Relaxed crystal structures

AgPH2 (P3121), relaxed in r2SCAN:
{"group": "P3_121", "cell": {"a": 4.286, "c": 12.463}, "sites": [["Ag", "3a", 0.8534, 0, "1/3"], ["P", "3b", 0.3191, 0, "5/6"], ["H", "6c", 0.6777, 0.2753, 0.8128]]}

AgPH2S (P21/c), relaxed in r2SCAN:
{"group": "P2_1/c", "cell": {"a": 5.72, "b": 7.676, "c": 7.422, "beta": 106.24}, "sites": [["Ag", "4e", 0.1979, 0.1829, 0.96], ["S", "4e", 0.0845, 0.8701, 0.8084], ["P", "4e", 0.3946, 0.7151, 0.9023], ["H", "4e", 0.3756, 0.6013, 0.7481], ["H", "4e", 0.3174, 0.5908, 0.0153]]}

AgPSF2 (P21/c), relaxed in r2SCAN:
{"group": "P2_1/c", "cell": {"a": 5.492, "b": 8.168, "c": 8.562, "beta": 109.3}, "sites": [["Ag", "4e", 0.1955, 0.1597, 0.9182], ["S", "4e", 0.0347, 0.8609, 0.8321], ["P", "4e", 0.3759, 0.7409, 0.9288], ["F", "4e", 0.3975, 0.641, 0.7738], ["F", "4e", 0.2992, 0.5901, 0.0193]]}

AgPHSF (P21/c), relaxed in r2SCAN:
{"group": "P2_1/c", "cell": {"a": 11.143, "b": 8.032, "c": 8.151, "beta": 108.11}, "sites": [["Ag", "4e", 0.0941, 0.1682, 0.9358], ["Ag", "4e", 0.6019, 0.1571, 0.9136], ["S", "4e", 0.0244, 0.8647, 0.8212], ["S", "4e", 0.5259, 0.8518, 0.8375], ["P", "4e", 0.193, 0.733, 0.9251], ["P", "4e", 0.6941, 0.7327, 0.9301], ["H", "4e", 0.2034, 0.6449, 0.7799], ["H", "4e", 0.1524, 0.5967, 0.0038], ["F", "4e", 0.6979, 0.6136, 0.7743], ["F", "4e", 0.6636, 0.5871, 0.044]]}

AgPH2S (P-4), relaxed in r2SCANh:
{"group": "P-4", "cell": {"a": 6.406, "c": 9.393}, "sites": [["Ag", "1b", 0, 0, 0.5], ["Ag", "1a", 0, 0, 0], ["Ag", "2g", 0, 0.5, 0.0302], ["S", "4h", 0.2619, 0.2483, 0.1307], ["P", "4h", 0.2404, 0.2221, 0.3511], ["H", "4h", 0.2405, 0.4345, 0.3923], ["H", "4h", 0.4523, 0.1894, 0.3868]]}

CsAgPH (Pnma), relaxed in r2SCAN:
{"group": "Pbnm", "cell": {"a": 7.404, "b": 8.801, "c": 6.737}, "sites": [["Cs", "4c", -0.0073, 0.6246, 0.25], ["Ag", "4a", 0, 0, 0], ["P", "4c", 0.9693, 0.1963, 0.25], ["H", "4c", 0.1464, 0.2615, 0.25]]}

AgPN2 (I-42d), relaxed in r2SCAN:
{"group": "I-42d", "cell": {"a": 4.868, "c": 7.447}, "sites": [["Ag", "4b", 0, 0, 0.5], ["P", "4a", 0, 0, 0], ["N", "8d", 0.1215, 0.25, 0.125]]}

AgPN2 (I-4m2), relaxed in r2SCAN:
{"group": "I-4m2", "cell": {"a": 2.776, "c": 12.125}, "sites": [["Ag", "2c", 0, 0.5, 0.25], ["P", "2a", 0, 0, 0], ["N", "4f", 0, 0.5, 0.0756]]}

AgPH2S (P2), relaxed in r2SCANh:
{"group": "P2", "cell": {"a": 7.249, "b": 5.697, "c": 8.649, "beta": 92.69}, "sites": [["Ag", "1a", 0, 0, 0], ["Ag", "1a", 0, 0.495, 0], ["Ag", "1b", 0, 0.4082, 0.5], ["Ag", "1c", 0.5, 0.8083, 0], ["P", "2e", 0.2203, 0.6313, 0.3433], ["P", "2e", 0.2384, 0.219, 0.6785], ["H", "2e", 0.1882, 0.8707, 0.3068], ["H", "2e", 0.3189, 0.3902, 0.7789], ["H", "2e", 0.3983, 0.6668, 0.4137], ["H", "2e", 0.4014, 0.1764, 0.5994], ["S", "2e", 0.2321, 0.9172, 0.8164], ["S", "2e", 0.2924, 0.4764, 0.1363]]}

AgPH2S (P42/m), relaxed in r2SCANh:
{"group": "P4_2/m", "cell": {"a": 7.977, "c": 5.743}, "sites": [["Ag", "2a", 0, 0, 0], ["Ag", "2f", 0.5, 0.5, 0.25], ["P", "4j", 0.1363, 0.2667, 0], ["H", "8k", 0.0887, 0.3724, 0.1857], ["S", "4j", 0.3916, 0.2468, 0]]}

AgPH2 (I422), relaxed in r2SCAN:
{"group": "I422", "cell": {"a": 8.292, "c": 7.755}, "sites": [["Ag", "8h", 0.3229, 0, 0], ["P", "8j", 0.174, 0.674, 0.25], ["H", "16k", 0.3339, 0.6773, 0.1856]]}

AgPH2S (P41), relaxed in r2SCAN:
{"group": "P4_1", "cell": {"a": 5.725, "c": 11.316}, "sites": [["Ag", "4a", 0.0647, -0.0475, 0], ["P", "4a", 0.4552, 0.0948, -0.0179], ["S", "4a", 0.6746, 0.8203, 0.9406], ["H", "4a", 0.5374, 0.1863, 0.0905], ["H", "4a", 0.5252, 0.2834, 0.9093]]}

AgPH2S (P41), relaxed in r2SCANh:
{"group": "P4_1", "cell": {"a": 5.77, "c": 10.931}, "sites": [["Ag", "4a", 0.0426, 0.8654, 0], ["P", "4a", 0.6438, 0.894, 0.0522], ["S", "4a", 0.4192, 0.874, 0.9067], ["H", "4a", 0.5857, 0.0949, 0.1192], ["H", "4a", 0.7265, 0.4274, 0.8886]]}

AgPO3 (C2/c), relaxed in r2SCAN:
{"group": "C2/c", "cell": {"a": 10.56, "b": 10.644, "c": 4.712, "beta": 99.12}, "sites": [["Ag", "4e", 0, 0.8932, 0.25], ["Ag", "4e", 0, 0.2775, 0.25], ["P", "8f", 0.285, 0.0826, 0.2373], ["O", "8f", 0.1419, 0.088, 0.1967], ["O", "8f", 0.3616, 0.1964, 0.3309], ["O", "8f", 0.3335, 0.0334, -0.0498]]}
